Relaxed structures: Cmcm YGe3(010) on Fm-3m Ir(100)

1 cell of YGe3(010) on 2 of Ir(100), with [100] along [001]; the film is strained by −1.4% and −4.1% in the plane and +2.0% along its normal. The learned potential PET-MAD placed the film on the substrate, for up to three pairs of terminations. DFT then relaxed up to 6 Å on each side of the interface, with the rest of the substrate held and the rest of the film rigid, and the same atoms of each slab alone.

The interface (12 Ge, 14 Ir and 4 Y atoms), relaxed in r2SCAN+rVV10:
30
Lattice="2.71 2.71 0 -2.71 2.71 0 0 0 46.08" pbc="T T F"
Ir -2.705 2.704 6.849
Ir 0.005 2.704 6.849
Ir -1.352 4.062 8.673
Ir 1.358 4.062 8.673
Ir -2.709 2.709 10.601
Ir 0.001 2.709 10.601
Ir -1.355 1.355 12.532
Ir 1.355 1.355 12.532
Ir 0 0 14.454
Ir 0 2.71 14.454
Ir -1.355 1.355 16.329
Ir 1.355 1.355 16.329
Ir 0 2.711 18.198
Ir 0 0 18.477
Ge -1.355 1.356 20.09
Ge 1.355 1.356 20.097
Y 0 2.711 22.502
Ge 0 0.001 23.542
Ge -1.355 1.356 25.114
Y 1.355 1.356 26.161
Ge -0.003 0.005 28.441
Ge 0 2.711 28.466
Ge 0 2.71 30.942
Ge 0.003 5.416 30.917
Y -1.355 1.355 33.221
Ge -1.355 4.064 34.268
Ge 0.003 2.709 35.836
Y -2.707 2.708 36.868
Ge -1.344 1.359 39.36
Ge -1.343 4.057 39.353

The strained slab of Cmcm YGe3(010) alone (12 Ge and 4 Y atoms), relaxed in r2SCAN+rVV10:
16
Lattice="2.71 2.71 0 -2.71 2.71 0 0 0 33.6" pbc="T T F"
Ge -1.357 1.357 7.104
Ge 1.365 1.375 7.091
Y -0.002 2.717 9.615
Ge -0.002 0.007 10.647
Ge -1.357 1.362 12.219
Y 1.353 1.362 13.266
Ge -0.005 0.011 15.546
Ge -0.002 2.716 15.571
Ge 0.001 0.002 18.022
Ge -0.002 2.715 18.047
Y -1.357 1.36 20.326
Ge 1.353 1.36 21.373
Ge 0.001 2.714 22.941
Y 0.001 0.004 23.973
Ge -1.346 1.364 26.466
Ge -1.345 4.062 26.458

The interface (12 Ge, 14 Ir and 4 Y atoms), relaxed in r2SCAN+rVV10:
30
Lattice="2.71 2.71 0 -2.71 2.71 0 0 0 46.08" pbc="T T F"
Ir -2.705 2.704 7.09
Ir 0.005 2.704 7.09
Ir -1.352 4.062 8.914
Ir 1.358 4.062 8.914
Ir -2.709 2.709 10.842
Ir 0.001 2.709 10.842
Ir -1.355 1.355 12.773
Ir 1.355 1.355 12.773
Ir 0 0 14.699
Ir 0 2.71 14.699
Ir -1.355 1.355 16.557
Ir 1.355 1.355 16.557
Ir 0 0.001 18.609
Ir 0 2.711 18.587
Ge -1.355 1.356 20.19
Ge 1.355 1.356 20.191
Ge -1.356 1.355 22.609
Ge -1.353 4.064 22.616
Y -0.001 0.002 24.857
Ge -0.001 2.712 25.904
Ge 1.354 1.359 27.479
Y -1.356 1.359 28.526
Ge -0.001 0.003 30.83
Ge -0.004 2.718 30.806
Ge -0.001 0.002 33.307
Ge 0.002 2.709 33.282
Y 1.356 1.356 35.572
Ge -1.353 1.357 36.594
Ge 0.003 0.003 38.259
Y 0.002 2.715 38.947

The strained slab of Cmcm YGe3(010) alone (12 Ge and 4 Y atoms), relaxed in r2SCAN+rVV10:
16
Lattice="2.71 2.71 0 -2.71 2.71 0 0 0 32" pbc="T T F"
Ge -1.332 4.06 6.529
Ge -1.327 1.36 6.556
Ge -1.334 1.349 9.08
Ge -1.329 4.067 9.063
Y -2.686 2.71 11.363
Ge 0.024 2.71 12.409
Ge -1.331 4.067 13.984
Y -1.331 1.357 15.031
Ge -2.686 2.711 17.336
Ge 0.021 2.716 17.311
Ge -2.686 2.71 19.812
Ge 0.026 2.706 19.787
Y -1.329 4.064 22.077
Ge -1.329 1.355 23.099
Ge -2.682 2.711 24.765
Y 0.027 2.713 25.452

The interface (12 Ge, 14 Ir and 4 Y atoms), relaxed in r2SCAN+rVV10:
30
Lattice="2.71 2.71 0 -2.71 2.71 0 0 0 46.08" pbc="T T F"
Ir -2.705 2.704 6.533
Ir 0.005 2.704 6.533
Ir -1.352 4.062 8.358
Ir 1.358 4.062 8.358
Ir -2.709 2.709 10.286
Ir 0.001 2.709 10.286
Ir -1.355 1.355 12.217
Ir 1.355 1.355 12.217
Ir 0 0 14.12
Ir 0 2.71 14.118
Ir 1.355 1.355 16.048
Ir -1.355 1.355 16.087
Ir 0 0 17.903
Ir 0 2.71 17.895
Y -1.354 4.064 20.21
Ge -1.354 1.354 21.464
Ge -2.708 2.709 23.024
Y 0.002 2.709 24.092
Ge -1.357 1.358 26.359
Ge -1.353 4.064 26.384
Ge 1.359 4.059 28.835
Ge -1.354 4.062 28.86
Y 0.001 5.417 31.139
Ge 0.001 2.707 32.186
Ge -1.354 4.064 33.761
Y -1.354 1.354 34.808
Ge -2.706 2.71 37.127
Ge -0.004 2.711 37.104
Ge -2.697 2.698 39.625
Ge 0.016 2.698 39.607

The strained slab of Cmcm YGe3(010) alone (12 Ge and 4 Y atoms), relaxed in r2SCAN+rVV10:
16
Lattice="2.71 2.71 0 -2.71 2.71 0 0 0 32" pbc="T T F"
Y -1.349 4.062 6.528
Ge -1.349 1.352 7.271
Ge -2.704 2.707 8.908
Y 0.006 2.707 9.922
Ge -1.353 1.355 12.186
Ge -1.35 4.061 12.211
Ge -1.35 4.059 14.687
Ge 1.363 4.056 14.662
Y 0.005 5.414 16.966
Ge 0.005 2.704 18.013
Ge -1.35 4.061 19.588
Y -1.35 1.351 20.635
Ge 0 2.708 22.931
Ge -2.703 2.707 22.954
Ge 0.02 2.695 25.434
Ge -2.693 2.695 25.452
